Relaxed surfaces of Hf5Rh2B12 (R-3m)

Miller indices refer to the conventional cell with roughly a = 3.1 Å, c = 66.8 Å. A slab's termination, or an adsorbate's site, needn't be the most stable one. Unless it was free, the lattice is the bulk crystal's, which may come from another functional.

A (0001) slab (12 B, 5 Hf and 2 Rh atoms), relaxed in r2SCAN:
19
Lattice="3.1486 0 0 -1.5743 2.7268 0 0 0 34.8907" pbc="T T F"
Rh 0 0 7.559
B 1.574 0.909 8.713
B 0 1.818 8.713
Hf 0 0 10.493
B 1.574 0.909 12.228
B 0 1.818 12.228
Hf 0 0 13.973
B 1.574 0.909 15.708
B 0 1.818 15.708
Hf 0 0 17.445
B 1.574 0.909 19.183
B 0 1.818 19.183
Hf 0 0 20.918
B 1.574 0.909 22.663
B 0 1.818 22.663
Hf 0 0 24.397
B 1.574 0.909 26.177
B 0 1.818 26.177
Rh 0 0 27.332
